Relaxed structures: P63/mmc Er(0001) on P63mc AlN(0001)A

3 cells of Er(0001) on 4 of AlN(0001)A, with [01-10] along [11-20]; the film is strained by +0.4% and +0.4% in the plane and −0.3% along its normal. The learned potential PET-MAD placed the film on the substrate, for up to three pairs of terminations. DFT then relaxed up to 6 Å on each side of the interface, with the rest of the substrate held and the rest of the film rigid, and the same atoms of each slab alone.

The strained slab of P63/mmc Er(0001) alone (Er15), relaxed in r2SCAN+rVV10:
15
Lattice="6.2031 0 0 -3.1016 5.3721 0 0 0 25.6" pbc="T T F"
Er 1.534 0.887 7.347
Er 4.636 2.678 7.349
Er 1.533 4.469 7.347
Er -0.522 0.909 10.046
Er 2.579 2.7 10.045
Er -0.522 4.491 10.046
Er 1.543 0.906 12.81
Er 4.645 2.697 12.81
Er 1.543 4.488 12.81
Er 5.675 0.899 15.691
Er 2.574 2.689 15.691
Er -0.528 4.48 15.691
Er 1.542 0.893 18.455
Er 4.644 2.683 18.455
Er 1.542 4.474 18.455

The interface (Al36Er15N36), relaxed in r2SCAN+rVV10:
87
Lattice="6.2031 0 0 -3.1016 5.3721 0 0 0 48" pbc="T T F"
N 1.55 0.866 6.624
N -0.026 3.592 6.624
N 3.122 3.594 6.621
Al -1.552 4.475 7.071
Al 0.213 1.912 7.157
Al 2.885 1.915 7.156
Al 1.548 4.227 7.156
N -0.023 1.776 9.011
N 3.123 1.777 9.01
N -1.551 4.476 9.039
N 1.55 4.501 9.01
Al 1.55 0.866 9.585
Al 4.651 0.894 9.611
Al -0.026 3.595 9.585
Al 3.126 3.595 9.585
N 1.551 0.895 11.482
N 4.652 0.895 11.482
N 0 3.581 11.482
N 3.102 3.581 11.482
Al 0 1.791 12.071
Al 3.102 1.791 12.071
Al -1.551 4.477 12.071
Al 1.551 4.477 12.071
N 0 1.791 13.968
N 3.102 1.791 13.968
N -1.551 4.477 13.968
N 1.551 4.477 13.968
Al 1.551 0.895 14.557
Al 4.652 0.895 14.557
Al 0 3.581 14.557
Al 3.102 3.581 14.557
N 1.551 0.895 16.454
N 4.652 0.895 16.454
N 0 3.581 16.454
N 3.102 3.581 16.454
Al 0 1.791 17.043
Al 3.102 1.791 17.043
Al -1.551 4.477 17.043
Al 1.551 4.477 17.043
N 0 1.791 18.94
N 3.102 1.791 18.94
N -1.551 4.477 18.94
N 1.551 4.477 18.94
Al 1.551 0.895 19.529
Al 4.652 0.895 19.529
Al 0 3.581 19.529
Al 3.102 3.581 19.529
N 1.551 0.895 21.426
N 4.652 0.895 21.426
N 0 3.581 21.426
N 3.102 3.581 21.426
Al 0 1.791 22.014
Al 3.102 1.791 22.014
Al -1.551 4.477 22.014
Al 1.551 4.477 22.014
N 0.016 1.789 23.913
N 3.099 1.784 23.914
N -1.557 4.467 23.923
N 1.544 4.496 23.916
Al 1.557 0.886 24.514
Al 4.662 0.921 24.51
Al 0.006 3.577 24.49
Al 3.079 3.574 24.482
N 1.568 0.853 26.432
N 4.687 0.966 26.421
N 0.015 3.576 26.387
N 3.039 3.567 26.378
Al -1.578 4.397 26.926
Al 1.525 4.555 26.973
Al 0.066 1.811 27.072
Al 3.095 1.789 27.078
N 0.316 1.869 28.949
Er 1.537 0.209 29.748
Er 4.615 1.759 29.887
Er 1.55 3.443 29.876
Er 2.593 1.78 32.815
Er -0.55 3.631 32.788
Er 2.572 5.339 32.79
Er 1.539 0.015 35.529
Er 4.641 1.805 35.529
Er 1.539 3.596 35.529
Er 5.671 0.007 38.41
Er 2.57 1.798 38.41
Er -0.532 3.589 38.41
Er 1.538 0.001 41.173
Er 4.64 1.792 41.173
Er 1.538 3.582 41.173
